Relaxed crystal structures

VCoP (Pnma), no spin, relaxed in r2SCAN:
{"group": "Pnma", "cell": {"a": 5.848, "b": 3.462, "c": 6.627}, "sites": [["V", "4c", 0.0292, 0.25, 0.1661], ["Co", "4c", 0.143, 0.25, 0.561], ["P", "4c", 0.2691, 0.25, 0.8737]]}

MoFeP (P-62m), relaxed in r2SCAN:
{"group": "P-62m", "cell": {"a": 5.823, "c": 3.739}, "sites": [["Mo", "3g", 0.5798, 0, 0.5], ["Fe", "3f", 0.2488, 0, 0], ["P", "2c", "1/3", "2/3", 0], ["P", "1b", 0, 0, 0.5]]}

MoFeP (P-62m), no spin, relaxed in r2SCAN:
{"group": "P-62m", "cell": {"a": 5.777, "c": 3.726}, "sites": [["Mo", "3g", 0.5868, 0, 0.5], ["Fe", "3f", 0.2524, 0, 0], ["P", "2c", "1/3", "2/3", 0], ["P", "1b", 0, 0, 0.5]]}

MoBP (P63/mmc), relaxed in r2SCAN:
{"group": "P6_3/mmc", "cell": {"a": 3.262, "c": 7.355}, "sites": [["Mo", "2a", 0, 0, 0], ["B", "2c", "1/3", "2/3", 0.25], ["P", "2d", "1/3", "2/3", 0.75]]}

MoBP (P63mc), no spin, relaxed in r2SCAN:
{"group": "P6_3mc", "cell": {"a": 2.929, "c": 9.463}, "sites": [["Mo", "2a", 0, 0, 0], ["B", "2b", "1/3", "2/3", 0.1722], ["P", "2b", "1/3", "2/3", 0.7813]]}

MoCrP (Pnma), relaxed in r2SCAN:
{"group": "Pnma", "cell": {"a": 6.207, "b": 3.453, "c": 7.256}, "sites": [["Mo", "4c", 0.0325, 0.25, 0.1665], ["Cr", "4c", 0.1369, 0.25, 0.5562], ["P", "4c", 0.2589, 0.25, 0.8651]]}
